Relaxed structures from a DFT study of SiFCH3 adsorbed on Co/Si-terminated CoSi(100)

They can include metastable forms and reference structures, such as a clean host or a free molecule. Learned potentials proposed many of the starting structures, and made any amorphous part.

A slab (CCo48FH3Si49), relaxed in rev-vdW-DF2 with the first 48 atoms held:
102
Lattice="12.4992 0 0 -3.1248 9.3744 0 0 0 25" pbc="T T F"
Co 0 2.219 6
Co 6.25 2.219 6
Co 3.125 5.344 6
Co 9.374 5.344 6
Co 0 8.469 6
Co 6.25 8.469 6
Si 0.983 0 6.055
Si 7.232 0 6.055
Si 4.107 3.125 6.055
Si 10.357 3.125 6.055
Si 0.983 6.25 6.055
Si 7.232 6.25 6.055
Si 4.687 0.58 6.874
Si 10.937 0.58 6.874
Co 2.468 1.562 6.929
Co 8.718 1.562 6.929
Si 1.562 3.704 6.874
Si 7.812 3.704 6.874
Co -0.657 4.687 6.929
Co 5.593 4.687 6.929
Si -1.562 6.829 6.874
Si 4.687 6.829 6.874
Co 2.468 7.812 6.929
Co 8.718 7.812 6.929
Co 4.687 2.468 8.21
Co 10.937 2.468 8.21
Co 1.562 5.593 8.21
Co 7.812 5.593 8.21
Co -1.562 8.718 8.21
Co 4.687 8.718 8.21
Si 0.58 1.562 8.264
Si 6.829 1.562 8.264
Si 3.704 4.687 8.264
Si 9.954 4.687 8.264
Si 0.58 7.812 8.264
Si 6.829 7.812 8.264
Co 5.344 0 9.139
Co 11.594 0 9.139
Si 3.125 0.983 9.084
Si 9.374 0.983 9.084
Co 2.219 3.125 9.139
Co 8.469 3.125 9.139
Si 0 4.107 9.084
Si 6.25 4.107 9.084
Co -0.906 6.25 9.139
Co 5.344 6.25 9.139
Si 3.125 7.232 9.084
Si 9.374 7.232 9.084
Co 0.012 2.227 10.431
Co 6.261 2.218 10.427
Co 3.139 5.34 10.423
Co 9.382 5.337 10.418
Co 0.016 8.469 10.421
Co 6.261 8.465 10.428
Si 0.986 0.001 10.487
Si 7.232 -0.001 10.493
Si 4.109 3.124 10.494
Si 10.359 3.124 10.499
Si 7.232 6.245 10.495
Si 0.983 6.254 10.492
Si 4.693 0.569 11.306
Si 10.944 0.568 11.308
Co 2.486 1.534 11.312
Co 8.736 1.536 11.313
Si 1.576 3.689 11.306
Si 7.818 3.696 11.305
Co -0.649 4.679 11.349
Co 5.614 4.662 11.316
Si -1.554 6.83 11.284
Si 4.69 6.818 11.306
Co 2.483 7.789 11.309
Co 8.732 7.786 11.306
Co 4.731 2.489 12.613
Co 10.989 2.481 12.621
Co 1.607 5.604 12.593
Co 7.869 5.621 12.624
Co -1.521 8.722 12.596
Co 4.73 8.739 12.61
Si 0.619 1.525 12.845
Si 6.857 1.547 12.846
Si 3.729 4.67 12.844
Si 9.977 4.656 12.835
Si 6.851 7.796 12.837
Si 0.609 7.785 12.869
Co 2.214 3.066 13.417
Co 8.463 3.072 13.407
Co 5.333 6.197 13.413
Co 2.206 9.324 13.411
Co 8.47 9.305 13.421
Si 3.221 0.939 13.476
Si 9.472 0.943 13.476
Si 0.11 4.044 13.504
Si 6.349 4.071 13.475
Co -0.895 6.16 13.471
Si 3.214 7.198 13.472
Si 9.473 7.188 13.46
Si -0.666 5.847 15.545
H 1.6 6.606 16.224
F 10.69 5.211 16.503
C 0.715 6.219 16.747
H 0.987 5.305 17.3
H 0.376 6.965 17.483

A slab (CCo48FH3Si49), relaxed in rev-vdW-DF2 with the first 48 atoms held:
102
Lattice="12.4992 0 0 -3.1248 9.3744 0 0 0 25" pbc="T T F"
Co 0 2.219 6
Co 6.25 2.219 6
Co 3.125 5.344 6
Co 9.374 5.344 6
Co 0 8.469 6
Co 6.25 8.469 6
Si 0.983 0 6.055
Si 7.232 0 6.055
Si 4.107 3.125 6.055
Si 10.357 3.125 6.055
Si 0.983 6.25 6.055
Si 7.232 6.25 6.055
Si 4.687 0.58 6.874
Si 10.937 0.58 6.874
Co 2.468 1.562 6.929
Co 8.718 1.562 6.929
Si 1.562 3.704 6.874
Si 7.812 3.704 6.874
Co -0.657 4.687 6.929
Co 5.593 4.687 6.929
Si -1.562 6.829 6.874
Si 4.687 6.829 6.874
Co 2.468 7.812 6.929
Co 8.718 7.812 6.929
Co 4.687 2.468 8.21
Co 10.937 2.468 8.21
Co 1.562 5.593 8.21
Co 7.812 5.593 8.21
Co -1.562 8.718 8.21
Co 4.687 8.718 8.21
Si 0.58 1.562 8.264
Si 6.829 1.562 8.264
Si 3.704 4.687 8.264
Si 9.954 4.687 8.264
Si 0.58 7.812 8.264
Si 6.829 7.812 8.264
Co 5.344 0 9.139
Co 11.594 0 9.139
Si 3.125 0.983 9.084
Si 9.374 0.983 9.084
Co 2.219 3.125 9.139
Co 8.469 3.125 9.139
Si 0 4.107 9.084
Si 6.25 4.107 9.084
Co -0.906 6.25 9.139
Co 5.344 6.25 9.139
Si 3.125 7.232 9.084
Si 9.374 7.232 9.084
Co 0.007 2.212 10.418
Co 6.263 2.215 10.423
Co 3.141 5.344 10.421
Co 9.386 5.34 10.428
Co 0.012 8.477 10.431
Co 6.261 8.467 10.427
Si 0.985 -0.001 10.499
Si 7.234 -0.001 10.494
Si 4.107 3.129 10.492
Si 10.357 3.12 10.495
Si 7.232 6.249 10.493
Si 0.986 6.251 10.487
Si 4.7 0.565 11.306
Si 10.943 0.571 11.305
Co 8.738 1.537 11.316
Co 2.475 1.555 11.348
Si 1.57 3.705 11.284
Si 7.815 3.693 11.306
Co -0.642 4.661 11.306
Co 5.608 4.664 11.309
Si -1.556 6.817 11.308
Si 4.694 6.819 11.306
Co 2.486 7.784 11.312
Co 8.736 7.785 11.313
Co 4.732 2.48 12.593
Co 10.993 2.496 12.624
Co 1.604 5.597 12.596
Co 7.855 5.614 12.61
Co -1.51 8.731 12.621
Co 4.731 8.739 12.613
Si 0.603 1.531 12.835
Si 6.854 1.545 12.844
Si 9.975 4.671 12.837
Si 0.619 7.775 12.846
Si 6.857 7.796 12.846
Si 3.733 4.66 12.867
Co 8.458 3.073 13.413
Co -0.904 6.18 13.421
Co 5.331 6.199 13.411
Co 2.214 9.316 13.417
Co 8.463 9.322 13.407
Si 3.235 0.921 13.504
Si 9.474 0.946 13.475
Co 2.229 3.036 13.471
Si 0.098 4.064 13.459
Si 6.339 4.073 13.472
Si 3.221 7.189 13.476
Si 9.472 7.193 13.476
Si 2.453 2.743 15.546
H 4.679 3.608 16.233
F 1.326 2.08 16.505
C 3.818 3.166 16.751
H 4.139 2.258 17.286
H 3.442 3.88 17.501

A slab (CCo48FH3Si49), relaxed in rev-vdW-DF2 with the first 48 atoms held:
102
Lattice="12.4992 0 0 -3.1248 9.3744 0 0 0 25" pbc="T T F"
Co 0 2.219 6
Co 6.25 2.219 6
Co 3.125 5.344 6
Co 9.374 5.344 6
Co 0 8.469 6
Co 6.25 8.469 6
Si 0.983 0 6.055
Si 7.232 0 6.055
Si 4.107 3.125 6.055
Si 10.357 3.125 6.055
Si 0.983 6.25 6.055
Si 7.232 6.25 6.055
Si 4.687 0.58 6.874
Si 10.937 0.58 6.874
Co 2.468 1.562 6.929
Co 8.718 1.562 6.929
Si 1.562 3.704 6.874
Si 7.812 3.704 6.874
Co -0.657 4.687 6.929
Co 5.593 4.687 6.929
Si -1.562 6.829 6.874
Si 4.687 6.829 6.874
Co 2.468 7.812 6.929
Co 8.718 7.812 6.929
Co 4.687 2.468 8.21
Co 10.937 2.468 8.21
Co 1.562 5.593 8.21
Co 7.812 5.593 8.21
Co -1.562 8.718 8.21
Co 4.687 8.718 8.21
Si 0.58 1.562 8.264
Si 6.829 1.562 8.264
Si 3.704 4.687 8.264
Si 9.954 4.687 8.264
Si 0.58 7.812 8.264
Si 6.829 7.812 8.264
Co 5.344 0 9.139
Co 11.594 0 9.139
Si 3.125 0.983 9.084
Si 9.374 0.983 9.084
Co 2.219 3.125 9.139
Co 8.469 3.125 9.139
Si 0 4.107 9.084
Si 6.25 4.107 9.084
Co -0.906 6.25 9.139
Co 5.344 6.25 9.139
Si 3.125 7.232 9.084
Si 9.374 7.232 9.084
Co 0.014 2.215 10.423
Co 6.256 2.212 10.419
Co 3.136 5.34 10.428
Co 9.39 5.344 10.421
Co 0.012 8.467 10.426
Co 6.261 8.476 10.431
Si 0.985 -0.001 10.494
Si 4.106 3.121 10.496
Si 10.357 3.13 10.493
Si 0.982 6.249 10.494
Si 7.236 6.25 10.487
Si 4.11 9.373 10.499
Si 4.692 0.571 11.303
Si 10.95 0.566 11.305
Co 2.489 1.537 11.317
Co 8.727 1.554 11.346
Si 1.565 3.693 11.306
Si 7.821 3.704 11.286
Co -0.642 4.664 11.31
Co 5.607 4.662 11.306
Si -1.556 6.818 11.306
Si 4.693 6.817 11.309
Co 2.486 7.785 11.313
Co 8.736 7.784 11.311
Co 4.743 2.497 12.625
Co 10.98 2.481 12.594
Co 1.605 5.613 12.61
Co 7.854 5.596 12.596
Co -1.518 8.739 12.613
Co 4.739 8.731 12.622
Si 0.604 1.545 12.844
Si 6.852 1.532 12.822
Si 3.725 4.672 12.837
Si 0.609 7.797 12.848
Si 6.868 7.775 12.843
Si 9.984 4.66 12.876
Co 2.208 3.072 13.413
Co -0.917 6.199 13.41
Co 5.344 6.183 13.421
Co 2.215 9.324 13.404
Co 8.464 9.315 13.414
Si 3.227 0.946 13.476
Si 9.486 0.92 13.501
Co 8.475 3.03 13.475
Si 0.088 4.071 13.475
Si 6.344 4.068 13.459
Si 3.221 7.194 13.479
Si 9.471 7.188 13.473
Si 8.532 2.656 15.55
H 6.407 1.55 16.205
F 9.767 3.063 16.515
C 7.31 1.886 16.735
H 7.77 1.026 17.246
H 7.025 2.618 17.508

A slab (CCo48FH3Si49), relaxed in rev-vdW-DF2 with the first 48 atoms held:
102
Lattice="12.4992 0 0 -3.1248 9.3744 0 0 0 25" pbc="T T F"
Co 0 2.219 6
Co 6.25 2.219 6
Co 3.125 5.344 6
Co 9.374 5.344 6
Co 0 8.469 6
Co 6.25 8.469 6
Si 0.983 0 6.055
Si 7.232 0 6.055
Si 4.107 3.125 6.055
Si 10.357 3.125 6.055
Si 0.983 6.25 6.055
Si 7.232 6.25 6.055
Si 4.687 0.58 6.874
Si 10.937 0.58 6.874
Co 2.468 1.562 6.929
Co 8.718 1.562 6.929
Si 1.562 3.704 6.874
Si 7.812 3.704 6.874
Co -0.657 4.687 6.929
Co 5.593 4.687 6.929
Si -1.562 6.829 6.874
Si 4.687 6.829 6.874
Co 2.468 7.812 6.929
Co 8.718 7.812 6.929
Co 4.687 2.468 8.21
Co 10.937 2.468 8.21
Co 1.562 5.593 8.21
Co 7.812 5.593 8.21
Co -1.562 8.718 8.21
Co 4.687 8.718 8.21
Si 0.58 1.562 8.264
Si 6.829 1.562 8.264
Si 3.704 4.687 8.264
Si 9.954 4.687 8.264
Si 0.58 7.812 8.264
Si 6.829 7.812 8.264
Co 5.344 0 9.139
Co 11.594 0 9.139
Si 3.125 0.983 9.084
Si 9.374 0.983 9.084
Co 2.219 3.125 9.139
Co 8.469 3.125 9.139
Si 0 4.107 9.084
Si 6.25 4.107 9.084
Co -0.906 6.25 9.139
Co 5.344 6.25 9.139
Si 3.125 7.232 9.084
Si 9.374 7.232 9.084
Co 0.012 2.226 10.431
Co 6.261 2.218 10.426
Co 3.138 5.34 10.423
Co 9.381 5.337 10.419
Co 0.016 8.469 10.421
Co 6.261 8.465 10.428
Si 0.986 0.001 10.487
Si 7.232 -0.001 10.494
Si 4.11 3.124 10.495
Si 10.359 3.123 10.498
Si 7.231 6.246 10.496
Si 0.983 6.255 10.493
Si 4.694 0.569 11.306
Si 10.943 0.568 11.309
Co 2.486 1.534 11.311
Co 8.736 1.535 11.313
Si 1.576 3.691 11.305
Si 7.817 3.696 11.303
Co -0.647 4.679 11.345
Co 5.614 4.662 11.317
Si -1.554 6.828 11.286
Si 4.69 6.818 11.306
Co 2.483 7.788 11.311
Co 8.732 7.787 11.306
Co 4.732 2.49 12.613
Co 10.988 2.481 12.621
Co 1.606 5.606 12.595
Co 7.868 5.622 12.625
Co -1.52 8.72 12.596
Co 4.729 8.738 12.61
Si 0.619 1.526 12.843
Si 6.859 1.547 12.848
Si 3.729 4.67 12.844
Si 9.977 4.657 12.821
Si 6.85 7.797 12.837
Si 0.61 7.784 12.877
Co 2.215 3.065 13.414
Co 8.465 3.075 13.405
Co 5.333 6.197 13.413
Co 2.208 9.324 13.41
Co 8.469 9.308 13.421
Si 3.221 0.938 13.473
Si 9.471 0.945 13.479
Si 0.111 4.044 13.501
Si 6.351 4.07 13.477
Co -0.9 6.154 13.476
Si 3.213 7.196 13.475
Si 9.469 7.193 13.459
Si -0.864 5.769 15.549
H 9.497 4.668 16.175
F 0.359 6.172 16.53
C 10.403 4.983 16.713
H 10.854 4.104 17.2
H 10.123 5.695 17.506

A slab (CCo48FH3Si49), relaxed in rev-vdW-DF2 with the first 48 atoms held:
102
Lattice="12.4992 0 0 -3.1248 9.3744 0 0 0 25" pbc="T T F"
Co 0 2.219 6
Co 6.25 2.219 6
Co 3.125 5.344 6
Co 9.374 5.344 6
Co 0 8.469 6
Co 6.25 8.469 6
Si 0.983 0 6.055
Si 7.232 0 6.055
Si 4.107 3.125 6.055
Si 10.357 3.125 6.055
Si 0.983 6.25 6.055
Si 7.232 6.25 6.055
Si 4.687 0.58 6.874
Si 10.937 0.58 6.874
Co 2.468 1.562 6.929
Co 8.718 1.562 6.929
Si 1.562 3.704 6.874
Si 7.812 3.704 6.874
Co -0.657 4.687 6.929
Co 5.593 4.687 6.929
Si -1.562 6.829 6.874
Si 4.687 6.829 6.874
Co 2.468 7.812 6.929
Co 8.718 7.812 6.929
Co 4.687 2.468 8.21
Co 10.937 2.468 8.21
Co 1.562 5.593 8.21
Co 7.812 5.593 8.21
Co -1.562 8.718 8.21
Co 4.687 8.718 8.21
Si 0.58 1.562 8.264
Si 6.829 1.562 8.264
Si 3.704 4.687 8.264
Si 9.954 4.687 8.264
Si 0.58 7.812 8.264
Si 6.829 7.812 8.264
Co 5.344 0 9.139
Co 11.594 0 9.139
Si 3.125 0.983 9.084
Si 9.374 0.983 9.084
Co 2.219 3.125 9.139
Co 8.469 3.125 9.139
Si 0 4.107 9.084
Si 6.25 4.107 9.084
Co -0.906 6.25 9.139
Co 5.344 6.25 9.139
Si 3.125 7.232 9.084
Si 9.374 7.232 9.084
Co 0.008 2.22 10.434
Co 6.258 2.217 10.421
Co 3.133 5.336 10.424
Co 9.389 5.346 10.419
Co -0.001 8.464 10.439
Co 6.267 8.463 10.43
Si 0.983 0.003 10.505
Si 7.237 0.002 10.486
Si 4.102 3.125 10.496
Si 10.358 3.13 10.501
Si 0.984 6.24 10.488
Si 7.233 6.245 10.489
Si 4.692 0.579 11.296
Si 10.944 0.572 11.308
Co 2.478 1.534 11.329
Co 8.736 1.534 11.305
Si 1.552 3.693 11.317
Si 7.82 3.687 11.3
Co -0.656 4.685 11.331
Co 5.609 4.658 11.312
Si -1.547 6.839 11.299
Si 4.696 6.814 11.301
Co 2.503 7.783 11.29
Co 8.748 7.791 11.3
Co 4.733 2.493 12.612
Co 10.988 2.485 12.624
Co 1.598 5.608 12.611
Co 7.85 5.594 12.602
Co 4.733 8.741 12.601
Co -1.499 8.735 12.729
Si 6.862 1.55 12.847
Si 3.729 4.672 12.837
Si 0.66 7.778 12.755
Si 6.843 7.794 12.83
Si 0.604 1.557 12.862
Si 10.012 4.657 12.892
Co 2.199 3.087 13.418
Co 8.47 3.069 13.398
Co 5.335 6.192 13.406
Si 9.397 7.121 13.398
Co 2.22 9.322 13.381
Co 8.463 9.296 13.409
Si 9.47 0.943 13.465
Si 3.226 0.96 13.488
Si 0.072 4.117 13.531
Si 6.345 4.06 13.477
Co -0.918 6.267 13.472
Si 3.223 7.195 13.467
Si -1.081 7.941 14.96
H 1.286 8.139 15.805
F -2.386 8.233 15.924
C 0.28 8.286 16.222
H 0.197 9.306 16.625
H 0.125 7.576 17.05
